Relaxed structures from a DFT study of As on C's site at the Lomer edge dislocation in C (Fd-3m)

They can include metastable forms and reference structures, such as a clean host or a free molecule. Learned potentials proposed many of the starting structures, and made any amorphous part.

Carriers that the clean core traps (C560, charge -2), relaxed in r2SCAN:
560
Lattice="12.608 -12.6352 -1.2587 12.6073 12.6352 1.2585 0 0 10.0687" pbc="T T T"
C 12.611 -11.269 0.001
C 13.98 -10.381 0
C 11.476 -10.327 0.004
C 12.908 -7.665 0
C 15.445 -7.694 0
C 7.975 -7.568 -0.001
C 10.434 -7.629 0
C 11.684 -6.756 0
C 14.187 -6.774 0
C 16.75 -6.791 0
C 6.722 -6.734 -0.001
C 9.221 -6.738 -0.001
C 5.481 -4.228 -0.001
C 7.959 -4.225 -0.001
C 10.393 -4.128 -0.001
C 12.858 -4.071 0
C 15.398 -4.041 0.002
C 17.991 -3.993 0.013
C 20.623 -3.947 -0.015
C 6.72 -3.426 -0.002
C 4.308 -3.304 0
C 9.129 -3.297 -0.002
C 11.552 -3.188 -0.001
C 14.053 -3.152 0
C 16.623 -3.1 0.002
C 22.013 -3.067 -0.009
C 19.256 -2.998 -0.015
C 5.916 -0.844 -0.003
C 7.518 -0.839 -0.002
C 3.488 -0.551 0
C 0.984 -0.471 0
C 9.947 -0.54 -0.001
C 12.461 -0.472 -0.001
C 14.993 -0.428 -0.001
C 23.679 -0.412 0.002
C 17.597 -0.327 -0.005
C 21.11 -0.29 -0.014
C 19.303 -2.073 1.244
C 20.9 -1.178 1.241
C 12.465 -12.159 1.258
C 14.065 -9.486 1.259
C 11.563 -9.437 1.26
C 12.867 -8.561 1.259
C 15.412 -8.606 1.26
C 10.4 -8.499 1.258
C 6.721 -5.898 1.258
C 9.22 -5.89 1.258
C 11.682 -5.873 1.258
C 14.185 -5.867 1.26
C 16.747 -5.867 1.264
C 19.324 -5.847 1.257
C 5.469 -5.064 1.258
C 7.973 -5.062 1.258
C 10.431 -4.999 1.258
C 12.903 -4.968 1.259
C 15.438 -4.954 1.26
C 18.017 -4.92 1.262
C 6.719 -2.618 1.258
C 4.374 -2.437 1.258
C 9.064 -2.431 1.258
C 11.463 -2.295 1.258
C 13.972 -2.255 1.258
C 16.569 -2.19 1.258
C 22.078 -2.177 1.253
C 5.632 -1.67 1.258
C 7.804 -1.666 1.258
C 3.309 -1.436 1.258
C 10.128 -1.429 1.258
C 12.602 -1.359 1.258
C 15.135 -1.313 1.258
C 23.527 -1.301 1.257
C 17.766 -1.195 1.257
C 5.162 1.186 1.258
C 8.28 1.196 1.258
C 2.532 1.308 1.258
C 10.914 1.314 1.258
C 13.448 1.361 1.258
C 15.923 1.429 1.256
C 22.757 1.45 1.262
C 18.25 1.664 1.253
C 20.423 1.672 1.254
C 6.732 2.078 1.258
C 3.975 2.183 1.258
C 9.474 2.191 1.258
C 12.076 2.257 1.258
C 14.587 2.297 1.257
C 16.988 2.431 1.256
C 21.682 2.442 1.258
C 19.333 2.619 1.255
C 5.429 4.899 1.258
C 8.021 4.911 1.258
C 10.609 4.954 1.258
C 13.146 4.97 1.258
C 15.619 5.002 1.257
C 18.078 5.065 1.258
C 6.721 5.848 1.257
C 9.3 5.865 1.257
C 11.864 5.869 1.257
C 14.368 5.876 1.258
C 16.831 5.893 1.258
C 15.652 8.502 1.259
C 10.64 8.614 1.257
C 13.186 8.565 1.26
C 14.491 9.441 1.26
C 11.992 9.493 1.258
C 12.604 -11.273 2.516
C 13.975 -10.383 2.516
C 11.47 -10.332 2.516
C 12.907 -7.665 2.517
C 15.444 -7.697 2.52
C 7.974 -7.568 2.516
C 10.434 -7.629 2.516
C 11.684 -6.756 2.517
C 14.188 -6.774 2.518
C 16.751 -6.795 2.521
C 6.722 -6.734 2.517
C 9.221 -6.738 2.516
C 5.48 -4.228 2.517
C 7.96 -4.225 2.517
C 10.394 -4.127 2.517
C 12.861 -4.07 2.517
C 15.406 -4.039 2.517
C 18.008 -3.977 2.516
C 20.636 -3.962 2.512
C 6.719 -3.426 2.518
C 4.307 -3.304 2.517
C 9.13 -3.297 2.518
C 11.554 -3.188 2.517
C 14.059 -3.15 2.517
C 16.641 -3.093 2.517
C 22.009 -3.081 2.513
C 19.32 -2.994 2.511
C 5.915 -0.844 2.519
C 7.517 -0.839 2.518
C 3.485 -0.552 2.517
C 0.978 -0.474 2.516
C 9.948 -0.54 2.517
C 12.463 -0.471 2.517
C 14.997 -0.426 2.516
C 23.664 -0.421 2.516
C 17.604 -0.316 2.515
C 21.057 -0.311 2.511
C 4.993 0.313 2.522
C 8.447 0.319 2.518
C 2.387 0.423 2.517
C 11.054 0.429 2.517
C 13.588 0.474 2.516
C 16.103 0.543 2.516
C 22.566 0.555 2.516
C 18.533 0.841 2.515
C 20.135 0.846 2.514
C 6.731 2.996 2.522
C 4.042 3.083 2.52
C 9.41 3.096 2.516
C 11.992 3.153 2.516
C 14.497 3.191 2.516
C 16.921 3.3 2.515
C 21.743 3.307 2.516
C 19.331 3.429 2.515
C 5.415 3.965 2.521
C 8.043 3.98 2.517
C 10.644 4.041 2.515
C 13.189 4.073 2.516
C 15.657 4.13 2.516
C 18.091 4.228 2.516
C 20.57 4.231 2.516
C 16.83 6.741 2.516
C 9.3 6.797 2.512
C 11.863 6.777 2.515
C 14.367 6.759 2.516
C 15.617 7.631 2.516
C 8.009 7.747 2.509
C 10.606 7.699 2.513
C 13.143 7.668 2.516
C 14.581 10.335 2.517
C 12.075 10.386 2.517
C 13.447 11.276 2.517
C 12.459 -12.161 3.774
C 14.058 -9.49 3.775
C 11.56 -9.438 3.773
C 12.865 -8.562 3.773
C 15.411 -8.612 3.776
C 10.398 -8.499 3.774
C 6.721 -5.898 3.775
C 9.22 -5.89 3.775
C 11.683 -5.873 3.775
C 14.187 -5.866 3.775
C 16.75 -5.862 3.776
C 19.33 -5.846 3.776
C 5.469 -5.065 3.775
C 7.973 -5.062 3.775
C 10.431 -4.999 3.775
C 12.904 -4.967 3.775
C 15.441 -4.952 3.775
C 18.03 -4.908 3.775
C 6.717 -2.616 3.778
C 4.369 -2.439 3.774
C 9.062 -2.428 3.777
C 11.464 -2.294 3.776
C 13.975 -2.255 3.775
C 16.577 -2.188 3.775
C 22.076 -2.18 3.775
C 19.319 -2.075 3.775
C 5.628 -1.67 3.779
C 7.801 -1.661 3.78
C 3.294 -1.447 3.771
C 10.127 -1.426 3.776
C 12.603 -1.359 3.775
C 15.137 -1.311 3.775
C 23.519 -1.306 3.775
C 17.77 -1.193 3.775
C 20.889 -1.184 3.775
C 5.15 1.181 3.792
C 8.284 1.198 3.776
C 2.524 1.304 3.776
C 10.916 1.315 3.775
C 13.449 1.362 3.775
C 15.923 1.432 3.775
C 22.741 1.439 3.775
C 18.247 1.669 3.775
C 20.418 1.673 3.775
C 6.749 2.076 3.789
C 3.973 2.179 3.78
C 9.482 2.192 3.774
C 12.078 2.258 3.774
C 14.587 2.298 3.775
C 16.987 2.434 3.775
C 21.677 2.44 3.775
C 19.331 2.621 3.775
C 5.434 4.891 3.783
C 8.034 4.923 3.771
C 10.613 4.957 3.772
C 13.148 4.971 3.774
C 15.62 5.001 3.775
C 18.078 5.065 3.775
C 6.726 5.849 3.776
C 9.304 5.87 3.769
C 11.865 5.869 3.773
C 14.369 5.876 3.774
C 16.831 5.893 3.775
C 15.651 8.502 3.774
C 10.638 8.609 3.773
C 13.183 8.564 3.774
C 14.488 9.44 3.773
C 11.986 9.489 3.774
C 12.598 -11.27 5.032
C 13.955 -10.388 5.033
C 11.468 -10.328 5.029
C 12.907 -7.667 5.033
C 15.444 -7.698 5.032
C 7.974 -7.568 5.034
C 10.434 -7.629 5.033
C 11.684 -6.757 5.033
C 14.187 -6.776 5.033
C 16.751 -6.795 5.032
C 6.722 -6.734 5.034
C 9.221 -6.738 5.034
C 5.48 -4.229 5.034
C 7.96 -4.225 5.034
C 10.394 -4.127 5.034
C 12.861 -4.07 5.033
C 15.406 -4.038 5.033
C 18.008 -3.977 5.034
C 20.636 -3.962 5.037
C 6.719 -3.427 5.035
C 4.306 -3.305 5.033
C 9.129 -3.296 5.035
C 11.554 -3.187 5.034
C 14.059 -3.15 5.033
C 16.641 -3.093 5.033
C 22.008 -3.081 5.036
C 19.32 -2.994 5.039
C 5.901 -0.841 5.039
C 7.511 -0.825 5.04
C 3.465 -0.571 5.018
C 0.972 -0.475 5.032
C 9.947 -0.534 5.035
C 12.463 -0.47 5.033
C 14.997 -0.426 5.033
C 23.661 -0.421 5.033
C 17.604 -0.316 5.034
C 21.057 -0.311 5.039
C 4.941 0.293 5.047
C 8.454 0.33 5.037
C 2.372 0.414 5.031
C 11.058 0.431 5.034
C 13.59 0.475 5.033
C 16.103 0.543 5.034
C 22.563 0.554 5.033
C 18.533 0.842 5.035
C 20.134 0.846 5.036
C 6.794 3 5.048
C 4.037 3.07 5.042
C 9.428 3.102 5.031
C 11.998 3.155 5.033
C 14.499 3.191 5.034
C 16.921 3.3 5.035
C 21.742 3.307 5.033
C 19.331 3.429 5.035
C 5.428 3.95 5.048
C 8.06 3.996 5.02
C 10.652 4.044 5.031
C 13.193 4.074 5.033
C 15.658 4.13 5.034
C 18.091 4.228 5.034
C 20.57 4.231 5.034
C 16.83 6.741 5.033
C 9.301 6.794 5.033
C 11.863 6.777 5.033
C 14.367 6.759 5.033
C 15.616 7.631 5.033
C 8.014 7.739 5.034
C 10.606 7.697 5.033
C 13.143 7.668 5.033
C 14.574 10.33 5.029
C 12.07 10.383 5.033
C 13.44 11.272 5.032
C 12.465 -12.16 6.292
C 14.059 -9.489 6.291
C 11.56 -9.438 6.291
C 12.865 -8.562 6.292
C 15.412 -8.611 6.29
C 10.399 -8.499 6.292
C 6.721 -5.898 6.292
C 9.22 -5.891 6.292
C 11.682 -5.874 6.292
C 14.185 -5.867 6.29
C 16.747 -5.867 6.286
C 19.326 -5.846 6.292
C 5.469 -5.065 6.292
C 7.973 -5.062 6.292
C 10.431 -4.999 6.292
C 12.903 -4.968 6.291
C 15.438 -4.954 6.29
C 18.018 -4.92 6.288
C 6.717 -2.617 6.292
C 4.369 -2.441 6.292
C 9.061 -2.426 6.292
C 11.462 -2.293 6.292
C 13.972 -2.255 6.292
C 16.569 -2.189 6.291
C 22.077 -2.177 6.297
C 19.303 -2.073 6.306
C 5.627 -1.674 6.292
C 7.799 -1.66 6.292
C 3.297 -1.446 6.292
C 10.126 -1.425 6.292
C 12.601 -1.358 6.292
C 15.135 -1.312 6.292
C 23.525 -1.302 6.293
C 17.766 -1.195 6.293
C 20.899 -1.178 6.309
C 4.96 1.089 6.292
C 8.313 1.245 6.292
C 2.495 1.307 6.292
C 10.931 1.321 6.292
C 13.453 1.363 6.292
C 15.925 1.429 6.294
C 22.752 1.45 6.288
C 18.25 1.664 6.297
C 20.421 1.673 6.296
C 3.92 2.146 6.292
C 6.978 2.142 6.292
C 9.52 2.194 6.292
C 12.09 2.258 6.292
C 14.591 2.297 6.293
C 16.989 2.431 6.294
C 21.679 2.442 6.291
C 19.333 2.619 6.295
C 5.434 4.892 6.292
C 8.031 4.918 6.293
C 10.613 4.956 6.293
C 13.148 4.971 6.292
C 15.62 5.002 6.292
C 18.078 5.065 6.292
C 6.727 5.849 6.293
C 9.303 5.867 6.293
C 11.866 5.869 6.293
C 14.369 5.876 6.292
C 16.831 5.893 6.292
C 15.65 8.501 6.292
C 10.638 8.609 6.293
C 13.183 8.564 6.292
C 14.487 9.44 6.291
C 11.986 9.489 6.292
C 15.445 -7.696 7.548
C 14.188 -6.775 7.55
C 16.751 -6.794 7.547
C 12.858 -4.071 7.55
C 15.398 -4.041 7.548
C 17.991 -3.993 7.536
C 6.719 -3.427 7.55
C 9.129 -3.296 7.55
C 14.053 -3.152 7.55
C 16.623 -3.099 7.548
C 5.902 -0.841 7.545
C 7.512 -0.825 7.545
C 9.946 -0.534 7.55
C 23.676 -0.412 7.549
C 4.941 0.292 7.537
C 8.454 0.33 7.547
C 22.582 0.573 7.536
C 6.794 3.001 7.536
C 4.038 3.07 7.543
C 5.427 3.95 7.537
C 12.608 -11.271 7.551
C 13.977 -10.382 7.551
C 11.474 -10.329 7.551
C 12.907 -7.666 7.55
C 7.975 -7.567 7.551
C 10.434 -7.629 7.551
C 11.684 -6.757 7.551
C 6.722 -6.734 7.551
C 9.221 -6.738 7.551
C 5.48 -4.229 7.551
C 7.959 -4.225 7.55
C 10.393 -4.127 7.55
C 20.623 -3.947 7.565
C 4.307 -3.305 7.551
C 11.551 -3.188 7.55
C 22.013 -3.067 7.559
C 19.257 -2.998 7.565
C 3.468 -0.57 7.566
C 0.979 -0.473 7.552
C 12.462 -0.47 7.551
C 14.993 -0.428 7.551
C 17.597 -0.327 7.555
C 21.109 -0.29 7.564
C 2.374 0.415 7.553
C 11.058 0.431 7.55
C 13.589 0.473 7.551
C 16.105 0.537 7.552
C 18.539 0.828 7.557
C 20.149 0.844 7.556
C 9.428 3.102 7.554
C 11.998 3.154 7.552
C 14.499 3.19 7.551
C 16.922 3.299 7.552
C 21.744 3.308 7.551
C 19.331 3.43 7.552
C 8.059 3.996 7.565
C 10.653 4.044 7.554
C 13.193 4.074 7.552
C 15.658 4.13 7.551
C 18.091 4.228 7.551
C 20.571 4.232 7.551
C 16.83 6.741 7.551
C 9.3 6.797 7.555
C 11.863 6.777 7.552
C 14.367 6.759 7.551
C 15.616 7.631 7.551
C 8.009 7.747 7.558
C 10.606 7.699 7.553
C 13.144 7.668 7.551
C 14.577 10.332 7.551
C 12.073 10.385 7.551
C 13.442 11.273 7.55
C 12.471 -12.158 8.811
C 14.065 -9.486 8.809
C 11.563 -9.437 8.81
C 12.867 -8.561 8.81
C 15.412 -8.606 8.808
C 10.4 -8.498 8.81
C 6.721 -5.898 8.809
C 9.22 -5.89 8.809
C 11.682 -5.873 8.809
C 14.185 -5.866 8.809
C 16.748 -5.864 8.808
C 19.324 -5.846 8.809
C 5.469 -5.065 8.809
C 7.973 -5.062 8.809
C 10.431 -4.999 8.809
C 12.902 -4.968 8.809
C 15.437 -4.953 8.809
C 18.02 -4.915 8.809
C 6.718 -2.616 8.807
C 4.372 -2.439 8.81
C 9.061 -2.428 8.807
C 11.46 -2.294 8.809
C 13.961 -2.255 8.809
C 16.531 -2.191 8.809
C 19.073 -2.14 8.809
C 22.13 -2.143 8.81
C 5.629 -1.67 8.805
C 7.801 -1.661 8.805
C 3.299 -1.447 8.813
C 10.126 -1.427 8.808
C 12.598 -1.36 8.809
C 15.12 -1.318 8.809
C 23.555 -1.305 8.81
C 17.737 -1.242 8.809
C 21.09 -1.086 8.81
C 5.151 1.181 8.793
C 8.284 1.198 8.808
C 2.526 1.304 8.809
C 10.916 1.315 8.81
C 13.449 1.361 8.81
C 15.924 1.428 8.81
C 22.753 1.449 8.81
C 18.252 1.663 8.81
C 20.424 1.676 8.809
C 6.748 2.076 8.795
C 3.973 2.179 8.805
C 9.482 2.192 8.81
C 12.079 2.258 8.81
C 14.588 2.296 8.81
C 16.99 2.429 8.81
C 21.682 2.443 8.81
C 19.333 2.62 8.809
C 5.434 4.891 8.802
C 8.033 4.923 8.814
C 10.613 4.957 8.812
C 13.148 4.971 8.81
C 15.62 5.002 8.81
C 18.078 5.065 8.809
C 6.725 5.849 8.809
C 9.304 5.87 8.815
C 11.866 5.87 8.811
C 14.369 5.876 8.81
C 16.831 5.893 8.81
C 15.652 8.501 8.81
C 10.639 8.613 8.812
C 13.186 8.565 8.81
C 14.49 9.441 8.81
C 11.992 9.492 8.81
C 4.994 0.313 10.063
C 8.447 0.319 10.067
C 2.389 0.424 10.068
C 11.054 0.429 10.068
C 13.588 0.473 10.068
C 16.104 0.537 10.067
C 22.585 0.574 10.083
C 18.539 0.828 10.062
C 20.149 0.844 10.062
C 6.731 2.996 10.062
C 4.042 3.084 10.065
C 9.41 3.096 10.068
C 11.992 3.153 10.068
C 14.497 3.19 10.068
C 16.921 3.299 10.067
C 21.745 3.308 10.068
C 19.332 3.43 10.067
C 5.415 3.965 10.064
C 8.042 3.98 10.068
C 10.644 4.041 10.069
C 13.19 4.073 10.068
C 15.657 4.13 10.068
C 18.091 4.228 10.068
C 20.571 4.232 10.068
C 16.83 6.741 10.068
C 9.3 6.798 10.07
C 11.863 6.778 10.069
C 14.367 6.76 10.068
C 15.617 7.632 10.068
C 8.009 7.746 10.068
C 10.606 7.701 10.069
C 13.144 7.669 10.069
C 14.583 10.331 10.073
C 12.096 10.391 10.069
C 13.453 11.273 10.069
